Relaxed structures: NiAl3 with Cu on 4 of 8 Ni sites and Bi on 2 of 24 Al sites

The cell and atoms relaxed within their starting symmetry. The learned potential PET-MAD chose the sites of any additives.

The crystal (Al22Bi2Cu4Ni4), relaxed in r2SCAN:
{"group": "P-1", "cell": {"a": 8.184, "b": 8.385, "c": 9.061, "alpha": 110.91, "beta": 109.27, "gamma": 103.96}, "sites": [["Al", "2i", 0.0252, 0.3671, 0.0459], ["Al", "2i", 0.0975, 0.0992, 0.7621], ["Al", "2i", 0.1168, 0.2842, 0.5559], ["Al", "2i", 0.1728, 0.6661, 0.7628], ["Al", "2i", 0.1859, 0.9987, 0.0514], ["Al", "2i", 0.1991, 0.5639, 0.4468], ["Al", "2i", 0.2531, 0.9257, 0.544], ["Al", "2i", 0.3197, 0.4958, 0.9485], ["Al", "2i", 0.3294, 0.8191, 0.2494], ["Al", "2i", 0.3684, 0.1733, 0.4432], ["Al", "2i", 0.4649, 0.1295, 0.9493], ["Bi", "2i", 0.4168, 0.4404, 0.2642], ["Cu", "2i", 0.0725, 0.2009, 0.2525], ["Cu", "2i", 0.4591, 0.8345, 0.7423], ["Ni", "2i", 0.0234, 0.6574, 0.2435], ["Ni", "2i", 0.3975, 0.2574, 0.7519]]}
